Relaxed structures from a DFT study of these cases:
- Ti in place of one Si atom in the top plane of the Si/Ti-terminated C54-TiSi2(131) surface; axes a < b < c
- Ti in place of one Si atom 0.5 Å below the Si/Ti-terminated C54-TiSi2(131) surface; axes a < b < c
- Ti in place of one Si atom 2.8 Å below the Si/Ti-terminated C54-TiSi2(131) surface; axes a < b < c
- Ti in place of one Si atom 4.6 Å below the Si/Ti-terminated C54-TiSi2(131) surface; axes a < b < c

They can include metastable forms, forms that only their symmetry keeps from distorting, and reference structures, such as a clean host or a free molecule. Many lattices were held, and may come from another functional. Learned potentials proposed many of the starting structures, and made any amorphous part.

A slab (39 Si and 21 Ti atoms), relaxed in rev-vdW-DF2 with the first 18 atoms held:
60
Lattice="8.3057 0 0 -4.139 8.8658 0 0 0 23.3" pbc="T T F"
Si -1.577 3.965 5.5
Si 1.216 3.954 5.54
Ti 3.972 3.96 5.52
Ti -2.25 8.393 5.52
Si 0.507 8.398 5.5
Si 3.299 8.387 5.54
Si 0.493 1.588 6.075
Si 3.285 1.577 6.115
Ti 6.042 1.582 6.095
Ti -0.18 6.015 6.095
Si 2.576 6.021 6.075
Si 5.368 6.01 6.115
Ti -0.194 3.316 7.821
Si 2.562 3.321 7.801
Si 5.355 3.31 7.841
Si -0.868 7.743 7.841
Ti 1.889 7.749 7.821
Si 4.646 7.754 7.801
Si 4.607 0.955 8.32
Si -1.615 5.389 8.328
Ti 1.864 0.942 8.364
Si 7.423 0.933 8.37
Si 1.201 5.364 8.386
Ti 3.949 5.372 8.369
Si 1.186 2.665 10.133
Ti 3.957 2.679 10.1
Si 6.719 2.664 10.087
Ti -2.26 7.101 10.129
Si 0.487 7.097 10.088
Si 3.268 7.094 10.14
Si 0.456 0.301 10.641
Si 3.276 0.3 10.687
Ti 6.007 0.287 10.682
Ti -0.212 4.738 10.708
Si 2.547 4.738 10.678
Si 5.344 4.723 10.692
Ti -0.19 2.008 12.442
Si 5.351 2.015 12.422
Si 2.542 2.054 12.351
Si 4.602 6.456 12.372
Ti 1.862 6.448 12.453
Si -0.906 6.455 12.518
Ti -2.336 8.541 12.894
Si 0.442 8.53 12.947
Si -1.605 4.053 12.957
Ti 3.932 4.085 12.984
Si 1.185 4.067 13.073
Si 3.299 8.478 13.07
Si 6.587 1.44 14.598
Ti 3.965 1.452 14.631
Ti -2.329 5.752 14.637
Si 1.268 1.343 14.737
Si 3.259 5.806 14.724
Si 0.412 5.782 14.788
Ti -0.996 7.876 15.143
Ti 1.865 7.894 15.228
Ti -0.265 3.379 15.262
Si 2.509 3.484 15.284
Si 5.246 3.499 15.307
Si 4.605 7.846 15.332

A slab (39 Si and 21 Ti atoms), relaxed in rev-vdW-DF2 with the first 18 atoms held:
60
Lattice="8.3057 0 0 -4.139 8.8658 0 0 0 23.3" pbc="T T F"
Si -1.577 3.965 5.5
Si 1.216 3.954 5.54
Ti 3.972 3.96 5.52
Ti -2.25 8.393 5.52
Si 0.507 8.398 5.5
Si 3.299 8.387 5.54
Si 0.493 1.588 6.075
Si 3.285 1.577 6.115
Ti 6.042 1.582 6.095
Ti -0.18 6.015 6.095
Si 2.576 6.021 6.075
Si 5.368 6.01 6.115
Ti -0.194 3.316 7.821
Si 2.562 3.321 7.801
Si 5.355 3.31 7.841
Si -0.868 7.743 7.841
Ti 1.889 7.749 7.821
Si 4.646 7.754 7.801
Si 4.61 0.96 8.329
Si -1.617 5.39 8.312
Ti 1.866 0.939 8.364
Si 7.425 0.933 8.382
Si 1.202 5.364 8.389
Ti 3.945 5.372 8.368
Si 1.199 2.655 10.142
Ti 3.943 2.679 10.117
Si 6.699 2.666 10.078
Ti -2.264 7.105 10.107
Si 0.492 7.104 10.1
Si 3.271 7.089 10.142
Si 0.464 0.29 10.649
Si 3.259 0.306 10.707
Ti 6.028 0.292 10.709
Ti -0.204 4.713 10.67
Si 2.532 4.74 10.677
Si 5.33 4.73 10.667
Ti -0.254 2.047 12.362
Si -0.864 6.422 12.423
Si 4.634 6.45 12.391
Si 2.478 2.023 12.487
Si 5.324 2.002 12.459
Ti 1.911 6.475 12.492
Si -1.657 4.062 12.908
Ti -2.283 8.479 12.925
Ti 3.905 4.093 12.955
Si 0.436 8.507 12.952
Si 1.162 4.053 13.097
Si 3.361 8.542 13.119
Ti -2.234 5.753 14.619
Si 0.36 5.93 14.635
Ti 3.967 1.4 14.67
Ti 0.974 1.276 14.843
Si 6.606 1.494 14.764
Si 3.291 5.749 14.808
Ti 1.825 7.914 15.212
Si 2.47 3.428 15.28
Si 5.168 3.536 15.286
Ti -0.386 3.615 15.259
Si 4.705 7.71 15.346
Si -1.14 8.065 15.3

A slab (39 Si and 21 Ti atoms), relaxed in rev-vdW-DF2 with the first 18 atoms held:
60
Lattice="8.3057 0 0 -4.139 8.8658 0 0 0 23.3" pbc="T T F"
Si -1.577 3.965 5.5
Si 1.216 3.954 5.54
Ti 3.972 3.96 5.52
Ti -2.25 8.393 5.52
Si 0.507 8.398 5.5
Si 3.299 8.387 5.54
Si 0.493 1.588 6.075
Si 3.285 1.577 6.115
Ti 6.042 1.582 6.095
Ti -0.18 6.015 6.095
Si 2.576 6.021 6.075
Si 5.368 6.01 6.115
Ti -0.194 3.316 7.821
Si 2.562 3.321 7.801
Si 5.355 3.31 7.841
Si -0.868 7.743 7.841
Ti 1.889 7.749 7.821
Si 4.646 7.754 7.801
Si 4.611 0.946 8.317
Si -1.625 5.392 8.319
Ti 1.871 0.943 8.38
Si 7.424 0.934 8.394
Si 1.196 5.36 8.384
Ti 3.953 5.366 8.377
Ti 3.893 2.717 10.034
Si 6.681 2.642 10.11
Ti -2.253 7.109 10.131
Si 0.483 7.089 10.106
Si 3.291 7.081 10.133
Si 1.171 2.676 10.152
Ti 6.045 0.233 10.653
Si 0.467 0.314 10.655
Si 3.32 0.337 10.738
Ti -0.24 4.739 10.693
Si 2.509 4.771 10.675
Si 5.317 4.705 10.763
Ti 5.228 2.121 12.326
Ti -0.17 2.079 12.439
Si 2.549 2.133 12.416
Si 4.641 6.55 12.401
Si -0.875 6.486 12.479
Ti 1.872 6.484 12.467
Si -1.62 4.164 12.999
Ti 3.866 4.257 13.049
Si 0.469 8.538 12.983
Ti -2.302 8.589 12.982
Si 3.239 8.573 13.024
Si 1.173 4.131 13.112
Si 6.556 1.48 14.588
Ti 3.907 1.422 14.691
Si 1.217 1.455 14.741
Ti -2.306 5.91 14.697
Si 0.346 5.918 14.753
Si 3.26 5.946 14.768
Si 5.305 3.505 15.134
Ti -0.275 3.482 15.276
Si 2.455 3.552 15.299
Ti 1.802 7.949 15.271
Si -3.713 8.023 15.26
Si -0.981 8 15.302

A slab (39 Si and 21 Ti atoms), relaxed in rev-vdW-DF2 with the first 18 atoms held:
60
Lattice="8.3057 0 0 -4.139 8.8658 0 0 0 23.3" pbc="T T F"
Si -1.577 3.965 5.5
Si 1.216 3.954 5.54
Ti 3.972 3.96 5.52
Ti -2.25 8.393 5.52
Si 0.507 8.398 5.5
Si 3.299 8.387 5.54
Si 0.493 1.588 6.075
Si 3.285 1.577 6.115
Ti 6.042 1.582 6.095
Ti -0.18 6.015 6.095
Si 2.576 6.021 6.075
Si 5.368 6.01 6.115
Ti -0.194 3.316 7.821
Si 2.562 3.321 7.801
Si 5.355 3.31 7.841
Si -0.868 7.743 7.841
Ti 1.889 7.749 7.821
Si 4.646 7.754 7.801
Si 4.629 0.942 8.314
Ti 3.91 5.389 8.286
Ti 1.867 0.936 8.372
Si 7.42 0.931 8.396
Si -1.622 5.406 8.361
Si 1.188 5.365 8.394
Si 1.18 2.645 10.126
Ti 3.935 2.604 10.083
Si 6.724 2.624 10.114
Si 0.478 7.112 10.077
Si 3.327 7.051 10.137
Ti -2.25 7.184 10.106
Ti 5.294 4.755 10.593
Si 0.464 0.318 10.701
Si 3.267 0.299 10.712
Ti 6.032 0.252 10.697
Ti -0.159 4.717 10.68
Si 2.576 4.704 10.667
Si 5.325 2.047 12.393
Si 2.537 2.062 12.387
Si -0.94 6.46 12.402
Ti 1.849 6.489 12.413
Si 4.628 6.529 12.407
Ti -0.211 2.043 12.468
Si -1.679 4.103 12.912
Si 1.203 4.095 13.036
Ti 3.899 4.134 13.012
Si 0.435 8.521 12.962
Ti -2.296 8.577 13.004
Si 3.286 8.507 13.071
Ti 3.921 1.419 14.648
Si 1.209 1.439 14.742
Si 6.548 1.464 14.662
Ti -2.301 5.855 14.661
Si 0.345 5.906 14.662
Si 3.273 5.912 14.682
Ti -0.303 3.487 15.178
Si 2.514 3.535 15.24
Ti 1.786 7.919 15.232
Si 5.255 3.534 15.289
Si -3.698 7.979 15.302
Si -0.982 7.97 15.294
